Relaxed structures from a DFT study of BuPO3H2 adsorbed on bare Cu2O(111)

They can include metastable forms and reference structures, such as a clean host or a free molecule. Learned potentials proposed many of the starting structures, and made any amorphous part.

A slab (C4Cu64H11O35P), relaxed in r2SCAN+rVV10 with the first 48 atoms held:
115
Lattice="11.9648 0 0 -5.9824 10.3618 0 0 0 33" pbc="T T F"
O 3.5 1.739 5
O 9.482 1.739 5
O 0.509 6.92 5
O 6.491 6.92 5
Cu -1.04 2.603 5.627
Cu 4.942 2.603 5.627
Cu -4.031 7.784 5.627
Cu 1.951 7.784 5.627
Cu 3.378 0.077 5.687
Cu 9.361 0.077 5.687
Cu 2.124 2.662 5.716
Cu 8.107 2.662 5.716
Cu 0.387 5.258 5.687
Cu 6.369 5.258 5.687
Cu -0.867 7.843 5.716
Cu 5.116 7.843 5.716
O 0.505 3.472 6.111
O 6.487 3.472 6.111
O -2.486 8.653 6.111
O 3.496 8.653 6.111
Cu -2.011 4.684 6.224
Cu 3.971 4.684 6.224
Cu -5.002 9.865 6.224
Cu 0.98 9.865 6.224
O -0.15 0.395 7.472
O 5.833 0.395 7.472
O -3.141 5.576 7.472
O 2.841 5.576 7.472
Cu 0.05 3.676 7.914
Cu 6.032 3.676 7.914
Cu -2.941 8.857 7.914
Cu 3.041 8.857 7.914
Cu 1.334 1.229 8.211
Cu 4.325 1.218 8.158
Cu 7.316 1.229 8.211
Cu 10.307 1.218 8.158
Cu -1.658 6.41 8.211
Cu 1.334 6.399 8.158
Cu 4.325 6.41 8.211
Cu 7.316 6.399 8.158
Cu 2.772 3.872 8.253
Cu 8.754 3.872 8.253
Cu -0.219 9.053 8.253
Cu 5.763 9.053 8.253
O 2.842 2.11 8.836
O 8.824 2.11 8.836
O -0.149 7.291 8.836
O 5.833 7.291 8.836
O -0.279 3.912 9.727
O -3.357 9.061 9.719
O 5.817 3.77 9.753
O 2.778 8.905 9.752
Cu 1.312 4.686 10.305
Cu 7.28 4.749 10.334
Cu 4.241 9.906 10.306
Cu 5.777 2.041 10.397
Cu -1.755 4.801 10.394
Cu 2.834 7.177 10.412
Cu -1.817 9.837 10.387
Cu 1.275 9.762 10.39
Cu -4.8 9.994 10.41
Cu -0.304 2.211 10.451
Cu 4.32 4.562 10.478
Cu -3.295 7.375 10.475
Cu 2.619 2.135 10.649
Cu 8.775 1.836 10.661
Cu 5.833 7.053 10.68
Cu -0.347 7.248 10.664
O 5.732 0.28 10.955
O 11.646 0.486 11.08
O 2.841 5.456 11.083
O -3.238 5.649 11.103
O 8.79 1.462 12.484
O 2.431 2.216 12.473
Cu 8.469 4.438 12.528
O 5.89 6.717 12.524
O -0.551 7.24 12.502
Cu 5.417 9.631 12.506
Cu 1.776 5.424 12.646
Cu 4.185 2.802 12.668
Cu 5.694 0.029 12.755
Cu 2.398 0.395 12.786
Cu -2.072 8.252 12.789
Cu 7.261 2.388 12.949
Cu 10.087 2.689 12.941
Cu 0.883 3.117 12.906
Cu 5.958 4.907 12.936
Cu 1.174 7.805 12.891
Cu 2.882 10.014 12.877
Cu -0.603 5.458 12.982
Cu 4.305 7.563 12.964
Cu 7.162 7.982 12.985
O 2.78 8.329 13.535
O 5.752 3.199 13.554
O -0.633 3.782 13.641
O -3.496 9.11 13.573
O -0.241 10.095 14.554
H 5.168 2.373 14.843
H -2.906 9.62 14.996
H 9.627 0.597 15.533
H 7.373 1.655 15.476
O 4.62 1.843 15.503
P 4.902 0.312 15.673
H 9.737 2.338 15.822
O -2.457 9.967 15.839
C 9.36 1.398 16.231
H 1.63 9.673 16.334
C 7.852 1.441 16.441
C 7.318 0.126 17.002
H 7.583 2.269 17.105
C 5.795 0.069 17.206
H 9.888 1.206 17.168
H -0.481 9.456 17.6
H 5.454 0.827 17.917
H 1.812 10.292 17.968

A slab (C4Cu64H11O35P), relaxed in r2SCAN+rVV10 with the first 48 atoms held:
115
Lattice="11.9648 0 0 -5.9824 10.3618 0 0 0 33" pbc="T T F"
O 3.5 1.739 5
O 9.482 1.739 5
O 0.509 6.92 5
O 6.491 6.92 5
Cu -1.04 2.603 5.627
Cu 4.942 2.603 5.627
Cu -4.031 7.784 5.627
Cu 1.951 7.784 5.627
Cu 3.378 0.077 5.687
Cu 9.361 0.077 5.687
Cu 2.124 2.662 5.716
Cu 8.107 2.662 5.716
Cu 0.387 5.258 5.687
Cu 6.369 5.258 5.687
Cu -0.867 7.843 5.716
Cu 5.116 7.843 5.716
O 0.505 3.472 6.111
O 6.487 3.472 6.111
O -2.486 8.653 6.111
O 3.496 8.653 6.111
Cu -2.011 4.684 6.224
Cu 3.971 4.684 6.224
Cu -5.002 9.865 6.224
Cu 0.98 9.865 6.224
O -0.15 0.395 7.472
O 5.833 0.395 7.472
O -3.141 5.576 7.472
O 2.841 5.576 7.472
Cu 0.05 3.676 7.914
Cu 6.032 3.676 7.914
Cu -2.941 8.857 7.914
Cu 3.041 8.857 7.914
Cu 1.334 1.229 8.211
Cu 4.325 1.218 8.158
Cu 7.316 1.229 8.211
Cu 10.307 1.218 8.158
Cu -1.658 6.41 8.211
Cu 1.334 6.399 8.158
Cu 4.325 6.41 8.211
Cu 7.316 6.399 8.158
Cu 2.772 3.872 8.253
Cu 8.754 3.872 8.253
Cu -0.219 9.053 8.253
Cu 5.763 9.053 8.253
O 2.842 2.11 8.836
O 8.824 2.11 8.836
O -0.149 7.291 8.836
O 5.833 7.291 8.836
O -0.273 3.72 9.742
O 2.664 8.934 9.731
O -3.218 9.093 9.735
O 5.854 3.875 9.752
Cu -1.71 4.745 10.305
Cu -4.794 9.874 10.334
Cu 1.224 9.928 10.334
Cu -0.309 1.993 10.411
Cu 1.242 4.566 10.385
Cu 4.329 4.668 10.425
Cu 7.323 4.803 10.402
Cu 2.729 7.215 10.404
Cu -1.717 9.961 10.387
Cu 5.828 2.173 10.476
Cu -3.153 7.389 10.453
Cu 4.167 9.726 10.454
Cu 8.711 1.844 10.675
Cu 2.918 2.07 10.67
Cu -0.206 7.015 10.662
Cu 5.903 7.336 10.659
O 2.752 5.459 10.981
O 11.611 0.273 11.088
O 5.75 0.445 11.101
O -3.145 5.663 11.081
O 8.594 1.48 12.515
O 3.024 2.043 12.512
Cu 9.069 4.39 12.459
O -0.284 6.63 12.483
O 6.007 7.401 12.488
Cu 0.043 9.589 12.519
Cu 0.679 0.231 12.676
Cu 6.052 5.557 12.684
Cu 4.557 3.041 12.768
Cu 2.819 5.248 12.788
Cu 4.268 7.944 12.785
Cu 1.306 2.606 12.906
Cu 7.314 2.75 12.934
Cu -0.378 4.819 12.873
Cu -1.6 7.85 12.909
Cu -4.394 8.288 12.896
Cu 3.075 0.256 12.968
Cu 10.168 2.338 12.971
Cu 1.23 7.551 13.007
Cu 2.531 10.047 12.988
O -0.295 3.14 13.548
O 6.01 3.9 13.478
O -2.858 8.932 13.604
O 2.716 8.36 13.672
O 2.758 4.973 14.591
H 5.463 4.596 14.798
H 3.153 7.585 15.092
H 3.35 2.631 15.328
O 5.141 5.215 15.539
P 3.62 5.518 15.709
H 2.782 0.259 15.816
O 3.452 7.06 15.895
H 1.838 2.556 16.198
C 2.915 2.376 16.302
C 3.179 0.908 16.601
H 4.251 0.71 16.677
C 3.113 4.777 17.25
H 2.031 4.919 17.32
H 4.579 3.202 17.391
C 3.489 3.294 17.38
H 2.718 0.607 17.545
H 3.569 5.363 18.054
H 3.14 2.951 18.359

A slab (C4Cu64H11O35P), relaxed in r2SCAN+rVV10 with the first 48 atoms held:
115
Lattice="11.9648 0 0 -5.9824 10.3618 0 0 0 33" pbc="T T F"
O 3.5 1.739 5
O 9.482 1.739 5
O 0.509 6.92 5
O 6.491 6.92 5
Cu -1.04 2.603 5.627
Cu 4.942 2.603 5.627
Cu -4.031 7.784 5.627
Cu 1.951 7.784 5.627
Cu 3.378 0.077 5.687
Cu 9.361 0.077 5.687
Cu 2.124 2.662 5.716
Cu 8.107 2.662 5.716
Cu 0.387 5.258 5.687
Cu 6.369 5.258 5.687
Cu -0.867 7.843 5.716
Cu 5.116 7.843 5.716
O 0.505 3.472 6.111
O 6.487 3.472 6.111
O -2.486 8.653 6.111
O 3.496 8.653 6.111
Cu -2.011 4.684 6.224
Cu 3.971 4.684 6.224
Cu -5.002 9.865 6.224
Cu 0.98 9.865 6.224
O -0.15 0.395 7.472
O 5.833 0.395 7.472
O -3.141 5.576 7.472
O 2.841 5.576 7.472
Cu 0.05 3.676 7.914
Cu 6.032 3.676 7.914
Cu -2.941 8.857 7.914
Cu 3.041 8.857 7.914
Cu 1.334 1.229 8.211
Cu 4.325 1.218 8.158
Cu 7.316 1.229 8.211
Cu 10.307 1.218 8.158
Cu -1.658 6.41 8.211
Cu 1.334 6.399 8.158
Cu 4.325 6.41 8.211
Cu 7.316 6.399 8.158
Cu 2.772 3.872 8.253
Cu 8.754 3.872 8.253
Cu -0.219 9.053 8.253
Cu 5.763 9.053 8.253
O 2.842 2.11 8.836
O 8.824 2.11 8.836
O -0.149 7.291 8.836
O 5.833 7.291 8.836
O 5.728 3.871 9.74
O -3.241 8.923 9.747
O 2.7 9.068 9.733
O -0.197 3.723 9.751
Cu 1.262 4.731 10.304
Cu -1.741 9.897 10.263
Cu 7.278 4.676 10.399
Cu 4.242 4.777 10.375
Cu -3.183 7.197 10.422
Cu 2.724 7.36 10.438
Cu 1.228 9.956 10.409
Cu -0.201 2.003 10.456
Cu 5.712 2.158 10.451
Cu -1.677 4.567 10.474
Cu -4.728 9.761 10.453
Cu 4.219 9.844 10.463
Cu 2.798 1.805 10.66
Cu 8.729 2.149 10.653
Cu -0.218 7.045 10.662
Cu 5.7 7.215 10.661
O 2.735 5.63 11.043
O 11.74 0.27 11.137
O 5.699 0.42 11.068
O -3.151 5.479 11.104
Cu 2.555 4.351 12.424
O 2.847 1.373 12.476
O 8.635 2.202 12.478
O -0.208 6.725 12.495
O 5.526 7.14 12.494
Cu -0.686 9.588 12.474
Cu 8.597 0.364 12.655
Cu -1.578 2.772 12.744
Cu 4.013 8.177 12.697
Cu 7.011 3.018 12.802
Cu 8.034 5.344 12.84
Cu 4.177 2.591 12.884
Cu 0.036 4.939 12.89
Cu 5.519 5.335 12.882
Cu 1.114 7.93 12.881
Cu 11.458 0.134 12.953
Cu 1.376 2.358 12.987
Cu -1.76 7.549 13.048
Cu 7.198 7.731 12.977
Cu -3.12 9.963 12.986
O 2.498 9.014 13.408
O 5.478 3.651 13.527
O -0.04 3.279 13.578
O -3.236 8.316 13.726
H 9 4.785 14.385
H 2.704 9.236 14.458
H 9.608 2.376 14.813
O 5.421 10.312 14.771
C 8.628 4.856 15.439
H 7.574 4.569 15.461
H -3.244 5.9 15.74
O 3.071 9.689 15.662
C 9.353 2.459 15.878
P 4.438 10.258 15.936
H 8.312 2.131 15.966
H -1.424 4.218 16.194
C 9.491 3.922 16.285
C 10.26 1.526 16.68
H -0.693 1.939 16.748
H 6.052 9.133 16.786
O 5.16 9.374 17.059
H 9.215 4.042 17.338
H 9.89 1.395 17.701

A slab (C4Cu64H11O35P), relaxed in r2SCAN+rVV10 with the first 48 atoms held:
115
Lattice="11.9648 0 0 -5.9824 10.3618 0 0 0 33" pbc="T T F"
O 3.5 1.739 5
O 9.482 1.739 5
O 0.509 6.92 5
O 6.491 6.92 5
Cu -1.04 2.603 5.627
Cu 4.942 2.603 5.627
Cu -4.031 7.784 5.627
Cu 1.951 7.784 5.627
Cu 3.378 0.077 5.687
Cu 9.361 0.077 5.687
Cu 2.124 2.662 5.716
Cu 8.107 2.662 5.716
Cu 0.387 5.258 5.687
Cu 6.369 5.258 5.687
Cu -0.867 7.843 5.716
Cu 5.116 7.843 5.716
O 0.505 3.472 6.111
O 6.487 3.472 6.111
O -2.486 8.653 6.111
O 3.496 8.653 6.111
Cu -2.011 4.684 6.224
Cu 3.971 4.684 6.224
Cu -5.002 9.865 6.224
Cu 0.98 9.865 6.224
O -0.15 0.395 7.472
O 5.833 0.395 7.472
O -3.141 5.576 7.472
O 2.841 5.576 7.472
Cu 0.05 3.676 7.914
Cu 6.032 3.676 7.914
Cu -2.941 8.857 7.914
Cu 3.041 8.857 7.914
Cu 1.334 1.229 8.211
Cu 4.325 1.218 8.158
Cu 7.316 1.229 8.211
Cu 10.307 1.218 8.158
Cu -1.658 6.41 8.211
Cu 1.334 6.399 8.158
Cu 4.325 6.41 8.211
Cu 7.316 6.399 8.158
Cu 2.772 3.872 8.253
Cu 8.754 3.872 8.253
Cu -0.219 9.053 8.253
Cu 5.763 9.053 8.253
O 2.842 2.11 8.836
O 8.824 2.11 8.836
O -0.149 7.291 8.836
O 5.833 7.291 8.836
O -0.197 3.931 9.739
O -3.31 8.85 9.732
O 2.77 9.082 9.744
O 5.77 3.748 9.754
Cu 4.286 4.731 10.278
Cu -4.716 9.914 10.307
Cu 1.196 9.866 10.348
Cu 5.701 2.012 10.403
Cu -0.179 2.216 10.43
Cu 1.305 4.802 10.386
Cu 2.823 7.369 10.449
Cu -1.821 9.7 10.447
Cu 4.275 9.976 10.362
Cu 7.264 4.557 10.5
Cu -1.708 4.692 10.497
Cu -3.264 7.142 10.473
Cu 2.809 1.873 10.661
Cu 8.906 2.095 10.669
Cu 5.748 6.998 10.657
Cu -0.114 7.35 10.661
O -0.199 0.478 11.02
O 2.823 5.626 11.047
O 5.625 0.282 11.058
O 8.723 5.436 11.23
Cu 5.949 9.605 12.44
O 2.762 1.579 12.492
O 9.047 2.064 12.51
Cu 3.201 4.45 12.482
O 5.609 6.612 12.478
O -0.055 7.426 12.496
Cu 6.612 0.304 12.678
Cu -1.389 3.066 12.747
Cu 0.015 5.577 12.671
Cu -1.814 7.983 12.704
Cu -3.473 10.143 12.816
Cu 9.038 0.27 12.942
Cu 1.44 2.791 12.866
Cu 7.112 7.573 12.931
Cu 4.313 7.859 12.892
Cu 1.525 8.317 12.85
Cu 4.326 2.409 13.019
Cu 7.36 2.634 12.974
Cu 5.641 4.835 12.963
Cu -2.813 5.429 13.033
O 0.112 3.894 13.42
O -3.398 8.465 13.461
O 3.056 8.948 13.577
O 5.805 3.187 13.689
H -0.5 9.56 14.708
H -0.169 4.135 14.777
O -2.606 5.465 14.874
H -0.123 7.162 14.963
H 3.35 0.382 15.34
H -2.438 8.231 15.518
H 4.769 1.402 15.63
O -0.457 4.392 15.769
C -0.827 9.626 15.763
C 4.262 0.484 15.939
P -1.494 5.531 15.892
C -0.641 7.1 15.929
C -1.537 8.325 16.132
H 0.092 9.736 16.35
H 0.14 7.03 16.692
H 3.957 0.601 16.982
H -1.863 8.366 17.176
O -2.112 5.421 17.347
H 9.192 4.723 17.424

A slab (C4Cu64H11O35P), relaxed in r2SCAN+rVV10 with the first 48 atoms held:
115
Lattice="11.9648 0 0 -5.9824 10.3618 0 0 0 33" pbc="T T F"
O 3.5 1.739 5
O 9.482 1.739 5
O 0.509 6.92 5
O 6.491 6.92 5
Cu -1.04 2.603 5.627
Cu 4.942 2.603 5.627
Cu -4.031 7.784 5.627
Cu 1.951 7.784 5.627
Cu 3.378 0.077 5.687
Cu 9.361 0.077 5.687
Cu 2.124 2.662 5.716
Cu 8.107 2.662 5.716
Cu 0.387 5.258 5.687
Cu 6.369 5.258 5.687
Cu -0.867 7.843 5.716
Cu 5.116 7.843 5.716
O 0.505 3.472 6.111
O 6.487 3.472 6.111
O -2.486 8.653 6.111
O 3.496 8.653 6.111
Cu -2.011 4.684 6.224
Cu 3.971 4.684 6.224
Cu -5.002 9.865 6.224
Cu 0.98 9.865 6.224
O -0.15 0.395 7.472
O 5.833 0.395 7.472
O -3.141 5.576 7.472
O 2.841 5.576 7.472
Cu 0.05 3.676 7.914
Cu 6.032 3.676 7.914
Cu -2.941 8.857 7.914
Cu 3.041 8.857 7.914
Cu 1.334 1.229 8.211
Cu 4.325 1.218 8.158
Cu 7.316 1.229 8.211
Cu 10.307 1.218 8.158
Cu -1.658 6.41 8.211
Cu 1.334 6.399 8.158
Cu 4.325 6.41 8.211
Cu 7.316 6.399 8.158
Cu 2.772 3.872 8.253
Cu 8.754 3.872 8.253
Cu -0.219 9.053 8.253
Cu 5.763 9.053 8.253
O 2.842 2.11 8.836
O 8.824 2.11 8.836
O -0.149 7.291 8.836
O 5.833 7.291 8.836
O 5.685 3.729 9.738
O -0.281 3.952 9.723
O 2.788 8.997 9.746
O -3.333 9.115 9.715
Cu 1.298 4.724 10.31
Cu -1.727 9.86 10.28
Cu 4.272 9.967 10.32
Cu 5.783 2.006 10.407
Cu 7.144 4.66 10.387
Cu -1.79 4.777 10.391
Cu 2.812 7.265 10.392
Cu -3.341 7.386 10.363
Cu -4.793 10.021 10.405
Cu -0.326 2.268 10.471
Cu 4.246 4.637 10.462
Cu 1.287 9.809 10.453
Cu 8.734 1.98 10.656
Cu 2.595 2.29 10.677
Cu 5.66 7.211 10.663
Cu -0.441 7.428 10.659
O 8.626 5.626 10.935
O 5.761 0.283 11.082
O -0.278 0.546 11.098
O 2.782 5.554 11.09
Cu 4.503 0.716 12.426
O 8.676 1.849 12.485
O 2.254 2.589 12.507
Cu 1.558 5.947 12.475
O 5.505 7.136 12.503
O -0.833 7.695 12.465
Cu 7.077 2.748 12.709
Cu 5.624 5.307 12.726
Cu 8.405 5.713 12.736
Cu 5.098 10.07 12.686
Cu 10.02 3.085 12.779
Cu 8.641 0.057 12.912
Cu 3.998 3.063 12.921
Cu 0.876 8.227 12.916
Cu 6.859 8.337 12.893
Cu -2.352 8.686 12.859
Cu 2.195 0.799 12.968
Cu 0.733 3.553 12.971
Cu -0.789 5.923 12.993
Cu 3.925 7.975 12.96
O 5.651 3.623 13.456
O -3.844 9.457 13.543
O 2.443 8.767 13.616
O -0.82 4.234 13.661
O 8.234 5.967 14.532
H 6.348 3.893 14.797
H -1.885 4.19 15.069
H 5.865 6.7 15.493
H 5.866 9.204 15.6
O 6.851 4.1 15.67
P 8.12 4.992 15.684
O 9.378 4.052 15.762
H 4.251 8.549 15.896
H -4.059 7.898 16.285
C 5.267 8.602 16.293
C 5.88 7.217 16.46
C 7.312 7.297 16.981
H 5.269 6.612 17.139
C 8.017 5.947 17.195
H 5.229 9.138 17.244
H -2.927 6.106 17.55
H 7.501 5.336 17.941
H 7.315 7.829 17.938

A slab (C4Cu64H11O35P), relaxed in r2SCAN+rVV10 with the first 48 atoms held:
115
Lattice="11.9648 0 0 -5.9824 10.3618 0 0 0 33" pbc="T T F"
O 3.5 1.739 5
O 9.482 1.739 5
O 0.509 6.92 5
O 6.491 6.92 5
Cu -1.04 2.603 5.627
Cu 4.942 2.603 5.627
Cu -4.031 7.784 5.627
Cu 1.951 7.784 5.627
Cu 3.378 0.077 5.687
Cu 9.361 0.077 5.687
Cu 2.124 2.662 5.716
Cu 8.107 2.662 5.716
Cu 0.387 5.258 5.687
Cu 6.369 5.258 5.687
Cu -0.867 7.843 5.716
Cu 5.116 7.843 5.716
O 0.505 3.472 6.111
O 6.487 3.472 6.111
O -2.486 8.653 6.111
O 3.496 8.653 6.111
Cu -2.011 4.684 6.224
Cu 3.971 4.684 6.224
Cu -5.002 9.865 6.224
Cu 0.98 9.865 6.224
O -0.15 0.395 7.472
O 5.833 0.395 7.472
O -3.141 5.576 7.472
O 2.841 5.576 7.472
Cu 0.05 3.676 7.914
Cu 6.032 3.676 7.914
Cu -2.941 8.857 7.914
Cu 3.041 8.857 7.914
Cu 1.334 1.229 8.211
Cu 4.325 1.218 8.158
Cu 7.316 1.229 8.211
Cu 10.307 1.218 8.158
Cu -1.658 6.41 8.211
Cu 1.334 6.399 8.158
Cu 4.325 6.41 8.211
Cu 7.316 6.399 8.158
Cu 2.772 3.872 8.253
Cu 8.754 3.872 8.253
Cu -0.219 9.053 8.253
Cu 5.763 9.053 8.253
O 2.842 2.11 8.836
O 8.824 2.11 8.836
O -0.149 7.291 8.836
O 5.833 7.291 8.836
O 5.782 3.813 9.747
O -0.35 3.927 9.714
O 2.704 8.917 9.739
O -3.282 9.137 9.721
Cu 1.256 4.674 10.277
Cu 7.264 4.789 10.317
Cu -1.7 9.904 10.309
Cu 5.807 2.08 10.389
Cu -0.356 2.203 10.378
Cu 4.28 4.625 10.449
Cu -1.806 4.84 10.403
Cu 2.795 7.189 10.399
Cu 4.163 9.842 10.402
Cu -4.786 9.964 10.397
Cu -3.321 7.452 10.469
Cu 1.261 9.818 10.464
Cu 8.652 2.015 10.664
Cu 2.55 2.244 10.659
Cu 5.742 7.16 10.655
Cu -0.392 7.475 10.676
O 11.62 0.449 10.967
O 5.771 0.366 11.084
O 2.766 5.46 11.066
O -3.27 5.732 11.097
Cu 1.522 5.906 12.419
Cu 4.557 0.767 12.475
O 8.497 1.94 12.504
O 2.162 2.51 12.465
O 5.677 7.027 12.483
O -0.733 7.775 12.504
Cu 8.088 4.881 12.678
Cu 4.067 7.924 12.678
Cu 8.611 0.117 12.77
Cu 11.386 0.494 12.772
Cu 0.642 3.503 12.844
Cu 7.019 8.261 12.785
Cu 3.871 3.043 12.913
Cu 9.848 3.149 12.879
Cu 5.649 5.235 12.906
Cu 1.008 8.243 12.932
Cu 2.204 0.738 12.989
Cu 6.919 2.786 12.957
Cu -0.792 5.981 12.952
Cu -2.255 8.733 12.968
O -0.855 4.275 13.515
O 2.658 8.792 13.477
O 5.438 3.582 13.609
O -3.811 9.408 13.659
O 11.162 0.688 14.572
H 3.54 8.908 14.811
H -4.687 9.419 15.07
H 10.167 2.601 15.579
O 4.227 8.881 15.558
H 7.656 2.745 15.659
P 5.254 10.048 15.704
H 8.404 4.326 15.883
O -5.29 9.427 15.877
C 8.29 3.335 16.33
C 9.641 2.665 16.535
H 8.787 0.683 16.574
C 9.512 1.273 17.149
C 10.847 0.509 17.237
H -1.695 3.285 17.185
H 7.748 3.453 17.271
H -0.293 1.183 17.483
H 4.835 10.095 18.006
H 9.092 1.359 18.155

A slab (C4Cu64H11O35P), relaxed in r2SCAN+rVV10 with the first 48 atoms held:
115
Lattice="11.9648 0 0 -5.9824 10.3618 0 0 0 33" pbc="T T F"
O 3.5 1.739 5
O 9.482 1.739 5
O 0.509 6.92 5
O 6.491 6.92 5
Cu -1.04 2.603 5.627
Cu 4.942 2.603 5.627
Cu -4.031 7.784 5.627
Cu 1.951 7.784 5.627
Cu 3.378 0.077 5.687
Cu 9.361 0.077 5.687
Cu 2.124 2.662 5.716
Cu 8.107 2.662 5.716
Cu 0.387 5.258 5.687
Cu 6.369 5.258 5.687
Cu -0.867 7.843 5.716
Cu 5.116 7.843 5.716
O 0.505 3.472 6.111
O 6.487 3.472 6.111
O -2.486 8.653 6.111
O 3.496 8.653 6.111
Cu -2.011 4.684 6.224
Cu 3.971 4.684 6.224
Cu -5.002 9.865 6.224
Cu 0.98 9.865 6.224
O -0.15 0.395 7.472
O 5.833 0.395 7.472
O -3.141 5.576 7.472
O 2.841 5.576 7.472
Cu 0.05 3.676 7.914
Cu 6.032 3.676 7.914
Cu -2.941 8.857 7.914
Cu 3.041 8.857 7.914
Cu 1.334 1.229 8.211
Cu 4.325 1.218 8.158
Cu 7.316 1.229 8.211
Cu 10.307 1.218 8.158
Cu -1.658 6.41 8.211
Cu 1.334 6.399 8.158
Cu 4.325 6.41 8.211
Cu 7.316 6.399 8.158
Cu 2.772 3.872 8.253
Cu 8.754 3.872 8.253
Cu -0.219 9.053 8.253
Cu 5.763 9.053 8.253
O 2.842 2.11 8.836
O 8.824 2.11 8.836
O -0.149 7.291 8.836
O 5.833 7.291 8.836
O 5.731 3.739 9.747
O -0.284 3.889 9.734
O -3.244 9.054 9.741
O 2.788 8.902 9.75
Cu 7.231 4.713 10.262
Cu 4.249 9.91 10.301
Cu 5.787 2.015 10.429
Cu -0.264 2.18 10.435
Cu -1.76 4.774 10.407
Cu -3.26 7.339 10.448
Cu -1.698 9.858 10.41
Cu -4.731 9.959 10.374
Cu 4.247 4.578 10.458
Cu 1.235 4.664 10.466
Cu 2.791 7.182 10.458
Cu 1.309 9.748 10.479
Cu 8.752 1.864 10.661
Cu 2.717 2.037 10.661
Cu 5.789 6.986 10.66
Cu -0.243 7.329 10.652
O -0.258 0.448 11.036
O 5.819 0.298 11.118
O 2.772 5.451 11.148
O 8.691 5.599 11.062
Cu 5.548 9.534 12.42
O 8.764 1.549 12.493
O 2.55 1.963 12.493
Cu 8.292 4.413 12.475
O 5.84 6.557 12.476
O -0.337 7.379 12.477
Cu -0.373 5.54 12.65
Cu 1.035 2.995 12.697
Cu 1.413 7.961 12.736
Cu -1.96 8.196 12.794
Cu 2.54 0.156 12.871
Cu 5.076 0.153 12.869
Cu 10.091 2.75 12.873
Cu 7.171 7.775 12.882
Cu 3.027 10.125 12.885
Cu 4.221 2.554 12.98
Cu 5.859 4.788 12.993
Cu 2.47 5.336 12.963
Cu 4.369 7.544 12.985
Cu 7.218 2.375 13.054
O -0.485 3.828 13.4
O -3.49 8.835 13.519
O 2.953 8.465 13.571
O 5.745 3.143 13.738
H 0.055 10.052 14.429
H -0.291 4.053 14.452
O 2.392 5.202 14.786
H 0.697 7.65 14.817
H -1.475 9.746 15.345
C -0.433 10.063 15.438
O 0.053 4.512 15.658
H 5.577 0.734 15.787
H -0.701 7.305 15.819
P 1.403 5.113 15.943
C 0.33 7.673 15.852
C 0.367 9.118 16.333
H 1.408 9.454 16.375
C 1.19 6.734 16.696
H 3.042 4.042 16.813
H 2.192 7.152 16.834
O 2.135 4.242 17.068
H -0.028 9.181 17.353
H 0.757 6.583 17.689

A slab (C4Cu64H11O35P), relaxed in r2SCAN+rVV10 with the first 48 atoms held:
115
Lattice="11.9648 0 0 -5.9824 10.3618 0 0 0 33" pbc="T T F"
O 3.5 1.739 5
O 9.482 1.739 5
O 0.509 6.92 5
O 6.491 6.92 5
Cu -1.04 2.603 5.627
Cu 4.942 2.603 5.627
Cu -4.031 7.784 5.627
Cu 1.951 7.784 5.627
Cu 3.378 0.077 5.687
Cu 9.361 0.077 5.687
Cu 2.124 2.662 5.716
Cu 8.107 2.662 5.716
Cu 0.387 5.258 5.687
Cu 6.369 5.258 5.687
Cu -0.867 7.843 5.716
Cu 5.116 7.843 5.716
O 0.505 3.472 6.111
O 6.487 3.472 6.111
O -2.486 8.653 6.111
O 3.496 8.653 6.111
Cu -2.011 4.684 6.224
Cu 3.971 4.684 6.224
Cu -5.002 9.865 6.224
Cu 0.98 9.865 6.224
O -0.15 0.395 7.472
O 5.833 0.395 7.472
O -3.141 5.576 7.472
O 2.841 5.576 7.472
Cu 0.05 3.676 7.914
Cu 6.032 3.676 7.914
Cu -2.941 8.857 7.914
Cu 3.041 8.857 7.914
Cu 1.334 1.229 8.211
Cu 4.325 1.218 8.158
Cu 7.316 1.229 8.211
Cu 10.307 1.218 8.158
Cu -1.658 6.41 8.211
Cu 1.334 6.399 8.158
Cu 4.325 6.41 8.211
Cu 7.316 6.399 8.158
Cu 2.772 3.872 8.253
Cu 8.754 3.872 8.253
Cu -0.219 9.053 8.253
Cu 5.763 9.053 8.253
O 2.842 2.11 8.836
O 8.824 2.11 8.836
O -0.149 7.291 8.836
O 5.833 7.291 8.836
O -0.366 3.881 9.719
O -3.27 9.095 9.727
O 5.768 3.725 9.751
O 2.829 8.948 9.754
Cu 7.23 4.727 10.308
Cu -1.677 9.866 10.304
Cu 4.291 9.928 10.334
Cu 5.827 1.996 10.409
Cu 4.266 4.58 10.395
Cu 1.173 4.655 10.388
Cu -1.809 4.814 10.41
Cu 2.785 7.22 10.401
Cu -4.747 9.983 10.395
Cu -0.304 2.195 10.475
Cu -3.294 7.394 10.45
Cu 1.333 9.74 10.479
Cu -0.367 7.316 10.649
Cu 8.827 1.871 10.679
Cu 2.641 2.072 10.664
Cu 5.779 7.022 10.662
O 2.739 5.459 10.96
O 5.836 0.275 11.08
O -0.246 0.469 11.105
O 8.655 5.669 11.079
O 8.885 1.538 12.522
O 2.437 2.068 12.501
Cu 8.413 4.457 12.508
O 5.793 6.655 12.487
O -0.55 7.398 12.473
Cu 5.472 9.626 12.535
Cu 4.767 0.25 12.641
Cu 1.207 7.983 12.663
Cu 0.916 3.079 12.794
Cu 2.676 5.242 12.765
Cu -0.589 5.577 12.788
Cu 4.163 2.632 12.878
Cu 5.875 4.842 12.864
Cu 7.098 7.878 12.936
Cu -2.1 8.3 12.897
Cu 2.967 10.093 12.945
Cu 2.389 0.285 12.976
Cu 7.299 2.385 12.952
Cu 10.153 2.803 12.99
Cu 4.268 7.578 12.969
O 5.773 3.153 13.513
O -0.509 3.932 13.581
O 2.761 8.389 13.575
O -3.616 8.968 13.628
O 2.728 4.984 14.571
H 2.116 7.583 14.86
H 0.068 4.431 15
H 6.309 6.721 15.528
O 1.541 7.057 15.496
H 4.836 4.697 15.607
P 1.862 5.534 15.683
O 0.51 4.785 15.846
H 7.249 5.252 15.806
C 6.491 5.909 16.24
C 5.206 5.146 16.531
H 4.054 6.97 16.568
C 4.128 6.039 17.143
H 6.914 6.357 17.144
H 5.411 4.315 17.214
C 2.741 5.373 17.226
H 2.825 4.31 17.466
H 2.116 5.835 17.994
H 4.433 6.34 18.15
